Relaxed crystal structures

Cu2HgBr4 (I-42m), relaxed in r2SCAN+rVV10:
{"group": "I-42m", "cell": {"a": 5.604, "c": 11.745}, "sites": [["Cu", "4d", 0, 0.5, 0.25], ["Hg", "2a", 0, 0, 0], ["Br", "8i", 0.2253, 0.2253, 0.369]]}

Cu2HgI4 (I-42m), relaxed in r2SCAN+rVV10:
{"group": "I-42m", "cell": {"a": 6.029, "c": 12.369}, "sites": [["Cu", "4d", 0, 0.5, 0.25], ["Hg", "2a", 0, 0, 0], ["I", "8i", 0.2277, 0.2277, 0.369]]}

Li2MgBr4 (I-42m), relaxed in r2SCAN:
{"group": "I-42m", "cell": {"a": 5.905, "c": 11.514}, "sites": [["Li", "4d", 0, 0.5, 0.25], ["Mg", "2a", 0, 0, 0], ["Br", "8i", 0.2538, 0.2538, 0.3754]]}

Li2ZnCl4 (I-42m), relaxed in r2SCAN+rVV10:
{"group": "I-42m", "cell": {"a": 5.481, "c": 10.4}, "sites": [["Li", "4d", 0, 0.5, 0.25], ["Zn", "2a", 0, 0, 0], ["Cl", "8i", 0.2576, 0.2576, 0.3776]]}

ZnCl2 (I-42d), relaxed in r2SCAN+rVV10:
{"group": "I-42d", "cell": {"a": 5.293, "c": 10.291}, "sites": [["Zn", "4a", 0, 0, 0], ["Cl", "8d", 0.2499, 0.25, 0.125]]}

Li2SrCl4 (I-42m), relaxed in r2SCAN+rVV10:
{"group": "I-42m", "cell": {"a": 6.521, "c": 7.274}, "sites": [["Li", "4d", 0, 0.5, 0.25], ["Sr", "2a", 0, 0, 0], ["Cl", "8i", 0.214, 0.214, 0.3397]]}

Li2MgCl4 (I-42m), relaxed in r2SCAN+rVV10:
{"group": "I-42m", "cell": {"a": 5.424, "c": 10.946}, "sites": [["Li", "4d", 0, 0.5, 0.25], ["Mg", "2a", 0, 0, 0], ["Cl", "8i", 0.2524, 0.2524, 0.3746]]}

Na2ZnCl4 (I-42m), relaxed in r2SCAN+rVV10:
{"group": "I-42m", "cell": {"a": 6.724, "c": 8.841}, "sites": [["Na", "4d", 0, 0.5, 0.25], ["Zn", "2a", 0, 0, 0], ["Cl", "8i", 0.289, 0.289, 0.3794]]}
